Relaxed crystal structures

MnCo5Ga2 (R-3m), relaxed in r2SCAN:
{"group": "R-3m", "cell": {"a": 4.027, "c": 19.713}, "sites": [["Mn", "3a", 0, 0, 0], ["Co", "3b", 0, 0, 0.5], ["Co", "6c", 0, 0, 0.1279], ["Co", "6c", 0, 0, 0.378], ["Ga", "6c", 0, 0, 0.2533]]}

MnCo5Ga2 (P4/mmm), relaxed in r2SCAN:
{"group": "P4/mmm", "cell": {"a": 3.987, "c": 5.847}, "sites": [["Mn", "1a", 0, 0, 0], ["Co", "1b", 0, 0, 0.5], ["Ga", "1c", 0.5, 0.5, 0], ["Ga", "1d", 0.5, 0.5, 0.5], ["Co", "4i", 0, 0.5, 0.2583]]}

Zr3Co8In (P3m1), relaxed in r2SCAN:
{"group": "P3m1", "cell": {"a": 4.888, "c": 8.079}, "sites": [["Zr", "1a", 0, 0, 0], ["Zr", "1a", 0, 0, 0.3762], ["Zr", "1b", "1/3", "2/3", 0.5169], ["Co", "1c", "2/3", "1/3", 0.4351], ["Co", "1c", "2/3", "1/3", 0.9426], ["Co", "3d", 0.4986, 0.5014, 0.1945], ["Co", "3d", 0.8344, 0.1656, 0.689], ["In", "1b", "1/3", "2/3", 0.8864]]}
